Relaxed structures: amorphous Hf53Nb28Zn19 oxide

A learned potential made each cell by melting and quenching, and DFT then relaxed it at 0 K.

A cell of the glass, with its volume free (Hf18Nb10O67Zn6), relaxed in r2SCAN+rVV10:
101
Lattice="10.8635 0 0 0 10.8635 0 0 0 10.8635" pbc="T T T"
O 9.961 8.663 0.358
O 2.358 5.282 0.454
O 5.182 6.324 0.513
O 1.737 10.542 0.468
O 5.123 0.3 0.753
Zn 6.09 3.905 0.783
O 1.859 7.788 0.908
Hf 8.138 1.242 1.017
O 1.611 2.598 1.063
O 10.484 5.076 1.108
Nb 3.926 7.543 1.097
O 4.288 3.244 1.206
O 10.031 1.62 1.417
Nb 1.319 6.084 1.984
Hf 1.035 0.796 2.104
Zn 10.77 3.348 2.097
O 8.079 7.23 2.119
O 7.012 4.695 2.214
O 8.119 10.282 2.22
Hf 4.718 1.459 2.324
O 4.805 8.451 2.36
Hf 9.351 8.709 2.369
O 6.795 1.722 2.522
O 3.071 6.236 2.703
O 2.879 0.834 2.893
O 0.319 7.378 2.965
O 0.266 10.006 2.984
O 1.015 4.641 3.243
Nb 7.594 5.904 3.388
O 0.563 2.062 3.632
O 5.221 10.784 3.679
Hf 7.268 0.248 3.922
Zn 3.287 4.52 3.857
O 4.505 3.038 4.016
O 9.267 5.347 4.044
O 2.807 9.003 4.192
O 9.117 0.857 4.336
O 6.239 7.175 4.316
O 9.149 8.563 4.292
Hf 4.889 8.812 4.419
Hf 0.851 8.763 4.623
Zn 3.109 0.155 4.766
O 6.628 4.874 4.904
Hf 0.136 5.138 5.094
Nb 10.634 1.326 5.223
O 2.235 5.313 5.303
O 6.886 9.684 5.393
O 6.843 1.527 5.473
Hf 5.737 3.17 5.629
O 10.452 3.284 5.738
O 0.06 7.136 5.676
O 1.588 0.672 5.826
O 10.506 10.005 5.857
O 4.605 7.62 6.092
O 4.384 10.104 6.089
Hf 8.723 8.804 6.2
Nb 6.112 6.303 6.257
O 4.534 4.793 6.393
O 7.798 7.02 6.514
O 1.754 8.824 6.628
O 4.721 1.831 6.866
O 2.07 3.161 6.854
Hf 6.154 0.156 7.018
O 10.162 1.259 7.132
Nb 2.848 4.946 7.16
O 6.833 4.253 7.256
O 0.553 5.187 7.267
Hf 3.718 8.807 7.647
Hf 0.803 10.559 7.647
Hf 0.702 7.225 7.666
O 7.945 10.07 7.651
Hf 0.136 3.032 7.807
O 2.735 6.706 7.871
O 9.863 8.354 7.898
Hf 3.118 1.861 8.07
O 5.627 6.752 8.13
O 2.872 10.651 8.201
O 6.865 1.677 8.334
O 5.319 9.863 8.469
O 1.188 1.51 8.593
O 9.278 3.656 8.716
Nb 7.334 3.351 8.854
O 3.226 3.981 8.873
O 1.647 8.65 9.004
Hf 8.759 9.416 9.394
O 10.621 10.309 9.456
O 0.114 6.613 9.608
O 0.685 3.84 9.699
O 5.946 4.38 9.747
Hf 6.486 6.431 9.841
O 8.31 5.638 9.881
O 3.509 1.795 10.022
Nb 10.138 5.069 10.1
O 7.22 8.296 10.099
O 7.862 0.021 10.377
Zn 6.013 9.889 10.377
O 4.031 8.757 10.517
Zn 3.534 10.768 10.47
Nb 0.864 9.051 10.622
O 7.66 2.853 10.845
Nb 2.796 3.495 10.814

A cell of the glass, with its volume free (Hf18Nb10O68Zn7), relaxed in r2SCAN+rVV10:
103
Lattice="10.7687 0 0 0 10.7687 0 0 0 10.7687" pbc="T T T"
O 2.004 5.442 0.006
O 9.392 6.021 0.019
O 3.234 10.441 0.046
Zn 5.339 8.086 0.198
O 10.437 3.485 0.33
O 9.469 9.561 0.395
O 3.495 7.765 0.587
Hf 7.628 10.719 0.555
O 2.449 2.703 0.728
O 8.943 1.446 0.974
O 4.251 4.824 0.976
O 1.114 7.694 0.975
Zn 9.959 7.759 1.037
O 7.071 5.04 1.124
O 1.234 0.441 1.343
O 6.727 8.832 1.29
Hf 8.685 3.492 1.571
Hf 2.243 9.389 1.667
Hf 2.854 6.233 1.968
O 6.332 0.28 2.241
Hf 5.662 4.365 2.419
O 8.649 7.622 2.398
Hf 10.344 0.585 2.548
O 7.125 2.894 2.648
Zn 2.522 3.062 2.563
O 4.451 2.627 2.708
O 10.159 2.578 2.817
O 8.599 10.317 2.756
O 3.653 10.37 2.808
O 1.665 4.9 2.86
O 9.42 4.928 2.918
O 0.564 9.474 3.032
O 4.526 5.984 3.124
Nb 7.238 9.105 3.106
O 2.775 7.978 3.171
Nb 5.045 0.962 3.368
Nb 8.567 6.389 3.827
O 7.013 5.063 3.974
O 6.789 7.417 4.003
O 1.63 2.541 4.143
Hf 0.239 3.97 4.107
O 10.721 6.804 4.09
O 5.804 9.732 4.348
O 10.431 0.459 4.606
Hf 3.538 9.203 4.634
Zn 7.382 3.082 4.701
Nb 0.031 8.511 4.743
O 6.149 1.557 4.83
O 8.828 8.491 4.793
Hf 5.42 6.173 4.953
O 3.944 0.448 5.085
O 4.813 4.285 5.107
O 9.34 3.072 5.252
Zn 2.401 1.455 5.521
O 1.778 9.338 5.588
O 8.767 5.95 5.726
O 4.337 7.722 5.658
O 8.111 0.272 6.087
O 0.557 4.544 6.136
Hf 6.148 10.749 6.198
Nb 9.784 1.067 6.263
O 10.542 8.041 6.577
O 3.282 2.824 6.68
O 7.036 3.685 6.69
O 0.879 1.961 6.761
O 6.851 8.639 6.868
Hf 8.949 4.245 6.973
O 5.531 5.955 7.004
Hf 8.604 7.613 6.977
Hf 5.025 3.955 7.054
O 4.573 9.87 7.192
Nb 1.706 3.609 7.386
Zn 1.837 9.517 7.547
O 10.396 10.497 7.459
O 9.03 2.256 7.676
O 5.709 1.3 7.757
Hf 5.11 7.865 7.775
O 3.243 4.751 8.168
O 8.225 5.833 8.177
O 3.14 7.911 8.228
O 2.659 0.301 8.475
O 10.253 4.061 8.609
O 0.674 6.33 8.799
O 8.896 8.382 8.804
Nb 4.546 0.142 8.96
O 1.653 3.088 9.243
O 5.586 4.071 9.232
Zn 6.491 2.287 9.346
Nb 9.944 9.802 9.277
O 8.514 0.413 9.436
O 0.948 9.041 9.402
O 5.343 9.248 9.41
Hf 9.619 2.223 9.627
O 5.834 6.81 9.555
O 3.965 1.984 9.705
O 0.311 0.853 9.777
Hf 2.055 7.404 9.768
Hf 7.125 5.368 9.852
Hf 3.507 3.927 10.071
Nb 0.095 5.115 10.12
O 7.965 3.351 10.167
O 6.062 0.703 10.359
Nb 2.108 1.178 10.39

A cell of the glass, with its volume free (Hf19Nb10O69Zn6), relaxed in r2SCAN+rVV10:
104
Lattice="10.7193 0 0 0 10.7193 0 0 0 10.7193" pbc="T T T"
O 0.095 4.611 0.059
O 6.006 6.393 0.098
Nb 4.243 2.771 0.227
Zn 1.087 2.859 0.277
O 6.194 3.01 0.29
O 8.835 7.862 0.315
O 1.177 0.761 0.614
O 6.957 0.139 0.78
O 0.649 7.103 0.849
O 2.969 3.848 1.135
O 10.34 9.682 1.184
Hf 7.689 2.073 1.295
Hf 9.448 6.071 1.265
O 4.497 1.3 1.394
Hf 2.212 5.727 1.449
Nb 5.021 10.145 1.393
O 6.378 8.555 1.568
O 3.206 9.724 1.591
O 3.704 7.12 1.678
Hf 8.242 9.356 1.653
O 10.652 2.494 1.879
Hf 5.59 6.735 2.113
Nb 0.23 0.598 2.186
O 8.618 3.886 2.17
O 8.846 0.639 2.33
Zn 0.465 8.295 2.409
O 0.301 5.311 2.565
O 7.712 6.131 2.7
O 5.594 4.846 2.834
O 9.349 7.738 2.799
O 6.778 2.42 3.096
O 1.852 0.71 3.244
O 5.058 9.928 3.267
Nb 10.412 3.746 3.413
O 2.933 5.437 3.381
Nb 7.166 4.265 3.599
O 1.802 8.241 3.66
O 7.725 9.397 3.731
Hf 3.029 9.782 3.816
O 10.402 10.061 3.827
O 1.414 3.326 4.038
O 5.882 7.58 4.093
O 10.092 1.86 4.348
Nb 8.013 7.466 4.298
O 4.29 3.218 4.418
Hf 8.74 0.336 4.571
O 9.22 4.445 4.684
Nb 2.882 4.562 4.965
Zn 0.435 8.681 5.026
O 4.285 0.526 5.113
Hf 1.313 1.495 5.136
O 6.837 0.608 5.247
O 7.209 5.829 5.202
Hf 5.732 9.54 5.21
Nb 5.398 2.059 5.346
O 6.955 3.447 5.381
O 9.487 7.544 5.496
O 3.859 8.657 5.471
O 1.9 10.303 5.536
O 1.362 5.556 5.629
Zn 5.476 6.62 5.949
O 7.213 8.447 6.077
O 2.52 2.721 6.177
O 4.099 5.292 6.26
O 9.186 10.385 6.422
Hf 8.269 4.651 6.629
O 0.822 8.332 6.849
O 0.338 1.512 6.88
O 5.406 2.339 7.147
Hf 2.674 9.198 7.147
Hf 0.948 6.23 7.425
Hf 8.939 8.447 7.393
O 5.033 9.738 7.391
O 8.465 2.707 7.529
O 10.096 4.769 7.577
O 8.181 6.537 7.571
O 2.793 7.151 7.813
Hf 1.868 2.351 8.037
O 2.495 0.318 8.066
Hf 9.471 1.018 8.079
O 5.527 6.532 8.101
O 2.019 4.491 8.159
O 7.397 0.563 8.412
O 7.235 4.516 8.499
Hf 3.789 5.457 8.503
O 10.306 7.248 8.692
Hf 6.557 2.582 8.834
O 7.278 8.546 8.881
O 9.768 9.878 8.913
Nb 5.954 10.154 8.915
O 0.114 2.337 9.167
O 4.684 3.773 9.264
Nb 7.039 6.547 9.263
Hf 9.496 3.999 9.375
O 5.178 1.096 9.536
O 1.935 8.947 9.683
O 2.73 2.15 9.911
Zn 2.424 0.082 10.035
O 8.447 2.357 10.111
Hf 0 8.549 10.109
O 2.998 6.034 10.259
O 4.804 9.284 10.276
O 8.437 5.447 10.369
Zn 3.364 7.936 10.554

A cell of the glass, with its volume free (Hf18Nb10O68Zn7), relaxed in r2SCAN+rVV10:
103
Lattice="10.8295 0 0 0 10.8295 0 0 0 10.8295" pbc="T T T"
O 7.005 2.58 0.02
Zn 7.806 6.995 0.019
O 9.026 4.233 0.16
Zn 4.662 4.859 0.435
O 3.91 8.947 0.389
O 3.109 3.812 0.733
O 2.047 7.431 1.029
O 6.846 10.787 0.961
O 9.109 8.217 1.111
Hf 4.711 10.74 1.112
Nb 8.585 9.98 1.436
O 7.375 5.872 1.534
O 10.16 0.126 1.567
O 0.966 2.426 1.594
Hf 7.694 3.757 1.638
O 4.676 6.445 1.655
Hf 0.103 7.158 1.912
O 5.691 3.95 2.087
Zn 1.779 4.279 2.123
Nb 3.657 7.971 2.216
O 8.714 2.193 2.391
O 0.154 5.237 2.437
O 4.13 1.216 2.538
O 5.066 9.239 2.469
Nb 10.461 1.698 2.751
O 2.633 9.609 3.026
Hf 6.094 5.938 3.114
O 10.717 8.797 3.201
O 8.158 9.808 3.216
O 1.956 7.172 3.399
Hf 4.446 3.002 3.464
O 3.007 4.53 3.567
O 9.439 6.732 3.568
O 7.875 4.485 3.665
O 10.643 3.268 3.92
O 4.408 7.196 4.051
Zn 3.698 0.19 4.226
O 10.767 0.614 4.264
Nb 9.992 4.985 4.285
O 6.995 7.327 4.347
Nb 1.417 8.885 4.314
O 6 2.066 4.369
Hf 8.829 8.448 4.544
O 5.401 4.666 4.6
Hf 2.839 5.94 5.039
O 3.404 2.162 5.11
O 5.052 10.031 5.25
O 0.455 5.815 5.341
Hf 6.968 3.589 5.391
O 2.124 10.453 5.356
Hf 5.594 8.118 5.558
O 10.64 9.191 5.669
O 1.96 7.769 5.826
O 7.928 1.767 5.855
O 9.003 4.172 5.933
O 7.458 9.427 5.864
Nb 0.53 0.334 6.167
Hf 6.224 0.589 6.219
O 2.513 4.355 6.297
O 0.439 2.151 6.439
O 8.986 7.403 6.407
O 4.327 6.536 6.451
O 5.54 2.766 6.713
Nb 3.686 2.788 6.897
Hf 0.247 7.494 7.049
Hf 9.349 2.357 7.141
O 4.377 0.777 7.235
Zn 8.576 5.707 7.206
O 6.822 4.796 7.371
O 6.342 7.574 7.423
O 9.771 0.328 7.46
O 10.518 5.74 7.885
Hf 7.986 8.799 7.862
O 1.424 10.66 7.865
O 6.921 10.548 7.964
O 4.061 4.435 8.119
Zn 1.97 5.024 8.052
Nb 5.216 5.89 8.122
O 7.569 2.126 8.382
O 1.727 6.966 8.384
O 10.021 8.701 8.361
O 2.716 2.24 8.533
O 9.496 3.61 8.624
O 3.608 9.111 8.617
Hf 3.336 0.218 8.816
O 8.408 5.949 9.252
Nb 10.706 10.525 9.279
Hf 7.55 3.908 9.356
O 4.286 6.828 9.492
Zn 5.293 8.689 9.568
O 1.154 4.245 9.671
Nb 10.275 5.16 9.735
Hf 7.114 0.739 9.79
O 0.319 1.387 9.841
O 7.157 8.493 9.753
O 5.197 0.156 9.893
O 5.96 5.017 9.876
Hf 2.491 7.959 9.911
O 1.132 9.467 10.145
O 8.888 10.593 10.081
Hf 1.942 2.493 10.562
O 3.031 0.82 10.807
O 10.722 6.59 10.803

A cell of the glass, with its volume free (Hf19Nb8O65Zn7), relaxed in r2SCAN+rVV10:
99
Lattice="10.7248 0 0 0 10.7248 0 0 0 10.7248" pbc="T T T"
O 2.377 1.464 0.099
O 0.539 3.4 0.21
Hf 4.958 8.542 0.255
Hf 6.981 3.036 0.391
O 9.066 8.392 0.367
O 9.998 6.056 0.517
Nb 4.053 0.793 0.685
O 1.022 8.659 0.687
Hf 3.744 5.365 0.842
O 5.281 3.935 1.054
Hf 8.048 6.756 1.059
Hf 9.914 9.894 1.444
O 10.178 1.323 1.562
Nb 0.712 5.15 1.569
O 3.597 7.472 1.571
O 5.104 10.116 1.623
Zn 1.266 2.248 1.688
O 7.745 4.779 1.719
O 6.318 7.666 1.687
O 2.373 4.208 1.856
O 4.082 1.893 2.246
O 6.898 2.211 2.312
Hf 1.984 8.415 2.522
O 8.287 10.387 2.527
O 10.183 4.124 2.592
O 2.617 10.358 2.708
Zn 6.464 0.168 2.763
O 4.581 5.371 2.835
O 1.052 6.536 2.822
Zn 8.801 1.562 2.913
Hf 5.302 3.428 3.077
O 8.71 6.727 3.071
O 0.023 8.936 3.105
Hf 5.066 7.195 3.225
O 1.61 2 3.53
Nb 8.623 4.756 3.496
Nb 3.099 1.076 3.92
O 3.468 8.063 4.033
O 5.261 0.777 4.236
O 6.827 4.322 4.177
O 8.929 2.834 4.391
O 3.945 3.152 4.592
Hf 10.001 7.648 4.606
O 9.575 5.536 5.029
O 5.765 6.699 5.028
O 7.944 0.337 5.456
O 2.804 0.8 5.73
O 3.196 6.008 5.709
O 8.501 8.265 5.705
O 5.444 9.108 5.68
O 0.043 9.347 5.735
O 1.113 3.462 5.945
Zn 6.288 4.864 5.919
Hf 6.015 0.253 6.01
Nb 4.121 7.637 6.024
Nb 8.583 2.217 6.146
O 0.593 6.98 6.117
Hf 3.086 4.092 6.17
O 10.201 1.078 6.293
O 6.755 2.405 6.293
O 2.835 8.877 6.511
Hf 0.089 5.093 6.719
Zn 6.906 7.735 6.658
Hf 9.143 9.975 6.837
Hf 1.331 1.523 6.979
O 9.156 3.795 7.151
O 4.844 4.379 7.163
Nb 1.131 8.635 7.245
O 7.158 5.802 7.409
O 7.207 9.655 7.583
O 4.971 7.224 7.662
O 2.942 2.632 7.824
O 1.79 5.001 7.82
O 5.494 0.831 7.946
O 1.362 10.483 7.97
O 8.554 0.949 8.151
O 10.012 8.678 8.263
Zn 4.893 2.668 8.385
O 10.088 5.902 8.53
O 0.488 2.411 8.644
Hf 8.393 4.867 8.798
Hf 5.458 5.564 8.792
O 1.64 7.792 8.836
Nb 6.921 0.233 9.11
O 6.502 3.739 9.157
Hf 1.92 3.815 9.391
O 3.871 4.317 9.718
Hf 10.69 7.512 9.913
Zn 1.654 10.242 9.945
O 7.302 6.131 9.987
O 6.479 9.414 10.026
Hf 9.967 1.851 10.182
O 8.779 3.548 10.257
O 4.72 6.677 10.264
O 10.494 10.63 10.287
O 5.431 1.528 10.368
O 3.541 9.861 10.374
O 7.903 1.188 10.556
O 1.785 5.698 10.652

A cell of the glass, with its volume free (Hf18Nb10O67Zn6), relaxed in r2SCAN+rVV10:
101
Lattice="10.9179 0 0 0 10.9179 0 0 0 10.9179" pbc="T T T"
O 3.889 7.378 0.037
O 7.58 2.567 0.091
O 7.873 6.234 0.124
Hf 5.792 6.621 0.238
O 4.743 9.973 0.268
Zn 9.011 1.264 0.373
Nb 5.571 2.548 0.38
Zn 9.246 7.628 0.384
O 9.735 4.229 0.632
O 1.662 5.004 0.623
Hf 1.915 7.087 0.707
Hf 6.796 9.823 0.791
O 2.201 9.168 1.106
O 5.972 0.909 1.227
O 10.857 6.807 1.177
O 3.736 2.834 1.254
O 8.647 9.105 1.468
O 10.021 0.831 1.886
O 5.033 5.575 1.888
O 6.14 8.039 1.894
Hf 0.035 4.845 2.036
O 0.793 2.942 2.278
O 6.046 3.152 2.322
O 2.952 0.34 2.528
O 2.645 7.248 2.642
Zn 9.987 9.862 2.583
O 6.673 10.385 2.878
Hf 2.473 2.133 3.046
Nb 6.245 1.346 3.243
O 7.963 1.899 3.222
Nb 4.835 4.396 3.228
Hf 2.59 9.424 3.184
Hf 10.17 1.966 3.514
O 9.767 4.088 3.618
O 2.96 4.233 3.574
Nb 6.25 8.64 3.689
O 0.644 9.458 3.66
O 0.795 5.708 3.759
O 4.418 2.163 4.089
O 4.525 9.1 4.088
Nb 2.576 6.276 4.284
O 1.025 1.478 4.404
Zn 8 3.744 4.371
O 4.486 6.048 4.437
O 9.733 0.117 4.47
O 9.573 7.04 4.491
O 7.023 7.094 4.466
O 6.226 4.324 4.614
O 7.573 9.446 4.991
O 2.564 10.42 5.13
O 6.343 0.968 5.165
O 2.504 7.869 5.15
Hf 10.414 5.493 5.371
O 8.966 2.261 5.458
Hf 0.592 10.528 5.502
Hf 8.223 0.331 5.837
Hf 6.055 6.015 5.866
Hf 8.661 7.974 5.94
O 8.548 4.816 6.017
Nb 4.46 1.741 6.145
O 1.849 5.475 6.066
O 5.01 7.804 6.461
Hf 3.45 9.164 6.521
O 9.704 9.728 6.645
O 2.896 2.773 6.679
O 0.056 3.799 6.844
O 4.33 0.089 6.905
O 10.239 6.872 6.885
O 4.737 5.001 6.966
O 7.352 6.992 7.141
O 0.716 0.845 7.2
O 5.598 2.654 7.167
O 1.468 9.066 7.176
Hf 8.891 3.258 7.318
Nb 1.829 4.279 7.484
O 8.579 1.178 7.693
O 7.294 9.646 7.706
Hf 0.444 7.739 8.307
Hf 6.022 8.142 8.274
O 7.25 4.081 8.397
Nb 5.257 4.265 8.581
O 1.005 5.702 8.641
O 4.084 8.934 8.571
Hf 8.868 10.289 8.751
Nb 1.036 1.085 8.968
O 3.311 4.39 8.969
O 9.624 3.825 9.074
O 5.587 6.248 9.066
O 1.346 2.906 9.349
O 9.805 8.526 9.32
O 2.411 0.045 9.646
O 4.918 2.422 9.592
O 10.376 0.59 9.771
O 1.666 8.04 9.863
Zn 0.214 4.542 10.042
O 6.554 8.39 10.239
Hf 8.104 4.368 10.323
Nb 3.298 9.348 10.36
O 7.865 10.83 10.36
Zn 2.803 3.665 10.709
O 5.905 4.475 10.679
